Relaxed point defects in Cr2AlC (P63/mmc)

Each is one defect in a periodic cell, named by the atoms that it adds and removes. Nearby atoms may have rearranged, and its site needn't be the most stable one. Unless it was free, the lattice is the bulk crystal's, which may come from another functional.

One Al vacancy (Al23C24Cr48, net moment 0.7 μB), relaxed in r2SCAN:
95
Lattice="8.5346 -4.9515 0 -17.0692 0 0 0 0 -12.7955" pbc="T T T"
Cr -7.088 -4.174 -11.721
Cr -4.265 -4.166 -11.7
Cr -1.426 -4.16 -11.699
Cr 1.426 -4.16 -11.699
Cr 4.265 -4.166 -11.7
Cr 7.088 -4.174 -11.721
Cr -11.374 -1.694 -11.7
Cr -8.535 -1.66 -11.72
Cr -5.695 -1.694 -11.7
Cr -2.849 -1.696 -11.696
Cr 0 -1.679 -11.697
Cr 2.849 -1.696 -11.696
Al -11.283 -3.315 -9.597
Al -5.786 -3.315 -9.597
Al -2.85 -3.313 -9.597
Al 0 -3.303 -9.597
Al 2.85 -3.313 -9.597
Al -9.913 -0.889 -9.597
Al -7.156 -0.889 -9.597
Al -15.674 -0.766 -9.597
Al -12.794 -0.842 -9.597
Al -4.275 -0.842 -9.597
Al -1.395 -0.766 -9.597
Cr -7.088 -4.174 -7.472
Cr -4.265 -4.166 -7.493
Cr -1.426 -4.16 -7.494
Cr 1.426 -4.16 -7.494
Cr 4.265 -4.166 -7.493
Cr 7.088 -4.174 -7.472
Cr -11.374 -1.694 -7.493
Cr -8.535 -1.66 -7.473
Cr -5.695 -1.694 -7.493
Cr -2.849 -1.696 -7.497
Cr 0 -1.679 -7.496
Cr 2.849 -1.696 -7.497
C -8.535 -4.948 -6.399
C 0 -4.94 -6.387
C -9.958 -2.473 -6.398
C -7.111 -2.473 -6.398
C -4.271 -2.478 -6.396
C -1.423 -2.475 -6.399
C 1.423 -2.475 -6.399
C 4.271 -2.478 -6.396
C -14.226 -0.005 -6.391
C -11.382 -0.004 -6.398
C -5.687 -0.004 -6.398
C -2.843 -0.005 -6.391
Cr -11.379 -3.263 -5.294
Cr -8.535 -3.264 -5.309
Cr -5.69 -3.263 -5.294
Cr -2.847 -3.264 -5.299
Cr 0 -3.263 -5.301
Cr 2.847 -3.264 -5.299
Cr -15.648 -0.795 -5.291
Cr -12.802 -0.791 -5.297
Cr -9.959 -0.787 -5.298
Cr -7.11 -0.787 -5.298
Cr -4.268 -0.791 -5.297
Cr -1.422 -0.795 -5.291
Al -9.953 -4.114 -3.199
Al -7.116 -4.114 -3.199
Al -4.267 -4.114 -3.199
Al -1.422 -4.111 -3.199
Al 1.422 -4.111 -3.199
Al 4.267 -4.114 -3.199
Al -14.223 -1.64 -3.199
Al -11.378 -1.637 -3.199
Al -8.535 -1.639 -3.199
Al -5.691 -1.637 -3.199
Al -2.846 -1.64 -3.199
Al 0 -1.638 -3.199
Cr -11.379 -3.263 -1.104
Cr -8.535 -3.264 -1.089
Cr -5.69 -3.263 -1.104
Cr -2.847 -3.264 -1.099
Cr 0 -3.263 -1.097
Cr 2.847 -3.264 -1.099
Cr -15.648 -0.795 -1.106
Cr -12.802 -0.791 -1.1
Cr -9.959 -0.787 -1.1
Cr -7.11 -0.787 -1.1
Cr -4.268 -0.791 -1.1
Cr -1.422 -0.795 -1.106
C -8.535 -4.948 0.001
C 0 -4.94 -0.011
C -9.958 -2.473 0
C -7.111 -2.473 0
C -4.271 -2.478 -0.002
C -1.423 -2.475 0.001
C 1.423 -2.475 0.001
C 4.271 -2.478 -0.002
C -14.226 -0.005 -0.007
C -11.382 -0.004 0
C -5.687 -0.004 0
C -2.843 -0.005 -0.007
